Relaxed surfaces of TaCuSi (P-62m)

Miller indices refer to the conventional cell with roughly a = 6.3 Å, c = 3.5 Å. A slab's termination, or an adsorbate's site, needn't be the most stable one. Unless it was free, the lattice is the bulk crystal's, which may come from another functional.

A (11-21) slab (15 Cu, 15 Si and 15 Ta atoms), relaxed in r2SCAN with the first 15 atoms held:
45
Lattice="7.2637 0 0 -0.847 7.2142 0 0 0 25.637" pbc="T T F"
Ta 3.893 1.029 10.821
Ta 0.568 3.987 10.821
Si 6.417 1.77 11.036
Si 1.01 6.579 11.036
Cu 3.043 3.421 12.217
Si 4.641 5.218 12.228
Ta 1.189 1.337 12.657
Cu 5.747 0.318 12.829
Cu -0.354 5.745 12.829
Ta 5.75 3.117 13.205
Ta 2.425 6.074 13.205
Si 3.713 1.452 13.42
Si 1.01 3.857 13.42
Si 0.081 0.091 14.612
Cu 4.9 5.509 14.601
Si 0.838 0.942 7.508
Cu 5.719 6.43 7.476
Cu 3.12 1.597 8.029
Cu 1.223 3.285 8.029
Ta 3.862 4.342 8.081
Si 6.432 4.38 8.374
Si 3.6 6.899 8.374
Ta 5.869 1.828 8.563
Ta 1.131 6.042 8.563
Cu 1.173 1.318 9.87
Si 2.762 3.106 9.895
Ta 5.73 6.442 10.121
Cu 5.068 3.679 10.475
Cu 3.063 5.462 10.475
Ta 3.028 3.404 15.033
Cu 2.324 0.635 15.219
Cu 0.36 2.382 15.219
Ta 5.095 0.905 15.686
Si 5.513 3.498 15.732
Ta 0.305 5.166 15.686
Si 2.832 5.883 15.732
Cu 0.36 0.405 17.109
Si 1.952 2.195 17.123
Ta 4.935 5.548 17.371
Cu 4.195 2.794 17.641
Cu 2.286 4.493 17.641
Ta 3.236 0.006 17.778
Ta -0.372 3.215 17.778
Si 5.59 0.918 18.328
Si 0.26 5.659 18.328

A (20-21) slab (30 Cu, 30 Si and 30 Ta atoms), relaxed in r2SCAN:
90
Lattice="6.2671 0 0 0 18.2646 0 0 0 25.8123" pbc="T T F"
Cu 1.421 17.827 7.652
Si 6.236 12.954 8.033
Si 3.096 3.828 8.056
Si 6.212 1.269 8.506
Cu 5.449 3.514 8.474
Cu 2.366 8.206 8.53
Si 3.053 10.418 8.545
Cu 2.286 12.669 8.512
Ta 1.295 15.144 8.512
Cu 5.546 17.272 8.501
Ta 4.52 5.956 8.554
Si 0.04 7.896 8.589
Si 3.275 16.955 8.584
Ta 3.623 1.311 8.773
Ta 0.493 10.458 8.781
Ta 1.422 5.679 8.947
Ta 4.636 14.763 9.054
Cu 4.587 12.009 9.521
Cu 1.484 2.902 9.57
Ta 4.569 9.196 10.146
Ta 1.453 0.119 10.236
Si 3.114 6.997 10.401
Si 0.027 16.142 10.478
Si 6.197 4.437 10.579
Si 3.019 13.555 10.593
Cu 5.522 2.126 10.721
Ta 3.638 4.422 10.675
Cu 2.34 11.247 10.743
Ta 0.445 13.525 10.686
Cu 5.585 6.736 10.8
Cu 2.432 15.861 10.777
Ta 1.29 8.708 11.042
Ta 4.437 17.86 10.994
Si 3.142 1.911 11.168
Si 6.228 11.007 11.166
Cu 1.528 5.857 11.83
Cu 4.649 15.02 11.849
Ta 4.404 12.302 12.447
Si 0.02 0.791 12.508
Ta 1.272 3.13 12.464
Si 3.153 9.925 12.489
Cu 2.348 0.543 12.943
Cu 5.482 5.091 12.87
Si 0.012 7.363 12.928
Ta 3.679 7.385 12.861
Cu 5.46 9.655 12.92
Cu 2.326 14.244 12.892
Si 3.145 16.536 12.885
Ta 0.545 16.514 12.952
Ta 4.406 2.505 13.348
Si 3.153 4.844 13.304
Si 0.02 13.974 13.323
Ta 1.271 11.597 13.365
Cu 1.516 8.879 13.963
Cu 4.662 18.042 13.983
Si 0.008 3.724 14.644
Si 3.095 12.892 14.646
Ta 1.303 6.039 14.818
Ta 4.424 15.191 14.77
Cu 5.566 8.038 15.036
Cu 2.452 17.163 15.013
Ta 0.504 1.213 15.137
Cu 2.388 3.509 15.091
Ta 3.579 10.375 15.126
Cu 5.474 12.652 15.07
Si 3.063 1.197 15.233
Si 6.152 10.345 15.219
Si 3.16 7.757 15.334
Si 6.248 16.902 15.412
Ta 4.587 5.515 15.576
Ta 1.436 14.703 15.666
Cu 4.617 2.733 16.242
Cu 1.454 11.89 16.291
Ta 1.503 9.136 16.759
Ta 4.555 18.221 16.865
Ta 0.489 4.323 17.039
Ta 3.626 13.441 17.032
Si 0.142 6.944 17.228
Si 3.173 16.003 17.223
Cu 2.315 2.12 17.339
Si 3.078 4.366 17.306
Cu 2.412 6.627 17.311
Ta 4.428 8.755 17.3
Cu 5.419 11.23 17.3
Si 6.187 13.481 17.267
Cu 5.5 15.693 17.282
Ta 1.386 17.944 17.258
Si 6.229 1.806 17.756
Si 3.103 10.945 17.78
Cu 4.555 6.073 18.161
